Relaxed structures from a DFT study of these cases:
- an inhibitor layer of bis(dimethylamino)dimethylsilane (bound by SiMe2(NMe2)2 + H* → SiC4H12N* + C2H7N) on β-Si3N4(0001) with 6.0 OH and 6.0 NH per nm²
- a full inhibitor layer of bis(dimethylamino)dimethylsilane (bound by SiMe2(NMe2)2 + H* → SiC4H12N* + C2H7N) on β-Si3N4(0001) with 6.0 OH and 6.0 NH per nm²

They can include metastable forms and reference structures, such as a clean host or a free molecule. Learned potentials proposed many of the starting structures, and made any amorphous part.

A slab (H36N60O9Si45), relaxed in r2SCAN+rVV10 with the first 60 atoms held:
150
Lattice="13.1581 0 0 -6.5791 11.3953 0 0 0 25" pbc="T T F"
H 10.907 0.976 6
H 6.859 1.361 6
H 1.971 1.461 6
H 4.328 4.775 6
H 0.28 5.159 6
H 8.55 5.26 6
H -2.251 8.573 6
H 6.859 8.958 6
H 1.971 9.058 6
H 4.546 1.866 6.36
H -0.657 2.727 6.36
H 9.269 3.005 6.359
H -2.033 5.664 6.36
H 5.922 6.525 6.36
H 2.689 6.803 6.359
H 4.546 9.463 6.36
H -0.657 10.323 6.36
H -3.89 10.602 6.359
N 8.772 0 7.197
Si 10.487 0.212 7.197
Si 7.731 1.379 7.197
Si 1.52 2.207 7.197
N -0.203 2.392 7.197
N 4.609 2.426 7.197
N 8.752 2.779 7.197
N 2.193 3.798 7.197
Si 3.908 4.011 7.197
Si 1.152 5.177 7.197
Si 8.099 6.006 7.197
N -1.97 6.225 7.197
N 6.376 6.191 7.197
N 2.173 6.577 7.197
N -4.386 7.597 7.197
Si -2.672 7.809 7.197
Si 7.731 8.975 7.197
Si 1.52 9.804 7.197
N -0.203 9.989 7.197
N 4.609 10.023 7.197
N -4.406 10.375 7.197
N 4.386 0 8.649
N 10.985 1.02 8.649
N 1.97 1.372 8.649
N 6.783 1.406 8.649
Si 5.059 1.591 8.649
Si -1.152 2.42 8.649
Si 9.251 3.586 8.649
N -2.193 3.799 8.649
N 4.406 4.818 8.649
N 0.203 5.205 8.649
N 8.549 5.171 8.649
Si -1.52 5.389 8.649
Si 5.427 6.218 8.649
Si 2.672 7.384 8.649
N 4.386 7.597 8.649
N -2.173 8.617 8.649
N 1.97 8.969 8.649
N 6.782 9.003 8.649
Si 5.059 9.188 8.649
Si -1.152 10.017 8.649
Si -3.908 11.183 8.649
N 8.773 0.003 10.116
Si 10.492 0.199 10.098
Si 7.738 1.39 10.101
Si 1.504 2.21 10.097
N -0.221 2.4 10.099
N 4.614 2.406 10.101
N 8.765 2.791 10.098
N 2.193 3.799 10.12
Si 3.915 3.994 10.098
Si 1.162 5.19 10.097
Si 8.082 6.005 10.098
N -1.965 6.211 10.101
N 6.357 6.193 10.1
N 2.187 6.59 10.099
N 8.769 7.595 10.121
Si -2.67 7.798 10.099
Si 7.738 8.986 10.096
Si 1.51 9.807 10.097
N -0.219 9.988 10.101
N 4.617 10.007 10.099
N -4.396 10.387 10.097
N 11 0.995 11.548
N 1.94 1.375 11.547
N 4.415 4.79 11.549
N 0.22 5.227 11.548
N 8.52 5.17 11.549
N 1.977 8.986 11.54
N 6.797 9.021 11.547
N 6.799 1.425 11.552
Si 5.08 1.58 11.567
Si -1.165 2.407 11.562
Si 9.242 3.597 11.565
Si -1.499 5.386 11.562
Si 5.412 6.199 11.563
Si 2.667 7.407 11.561
N -2.182 8.6 11.556
Si 5.075 9.184 11.563
Si -1.156 10 11.568
Si -3.914 11.202 11.557
N -2.194 3.801 11.664
N 4.389 7.594 11.663
N -2.196 11.39 11.659
N -0.141 9.976 12.93
Si 10.475 0.223 13.017
Si 7.723 1.344 13.027
Si 1.536 2.219 13.013
N -0.167 2.423 12.967
N 4.566 2.442 12.968
N 8.755 2.725 12.966
Si 3.89 4.017 13.017
Si 1.155 5.16 13.014
Si 8.107 6.005 13.013
N -2.015 6.244 12.973
N 6.407 6.209 12.972
N 2.177 6.533 12.963
Si -2.695 7.816 13.004
Si 7.726 8.953 13.009
Si 1.543 9.812 13.012
N 4.58 10.042 12.974
N -4.407 10.329 12.963
N 2.192 3.799 13.144
N 8.764 7.587 13.147
N 2.203 11.393 13.141
H 4.124 1.82 13.644
H 9.525 2.631 13.629
H -0.472 3.136 13.629
H -2.492 5.614 13.619
H 2.938 6.459 13.637
H 6.1 6.921 13.634
H 4.104 9.424 13.631
H -3.629 10.251 13.615
H -0.602 10.234 13.795
H 1.855 0.436 14.234
H 11.852 1.404 14.242
H 8.46 4.229 14.244
H -0.553 5.769 14.228
H 6.026 9.553 14.248
O 10.936 1.093 14.319
O 6.772 1.343 14.347
O 2.049 1.384 14.319
H 6.048 1.982 14.279
O 4.344 4.883 14.323
O 0.17 5.126 14.316
H 5.263 5.187 14.255
O 8.64 5.181 14.32
H 1.834 8.057 14.287
O -2.218 8.718 14.301
O 6.759 8.919 14.324
O 2.073 8.995 14.324
H -2.641 8.464 15.126
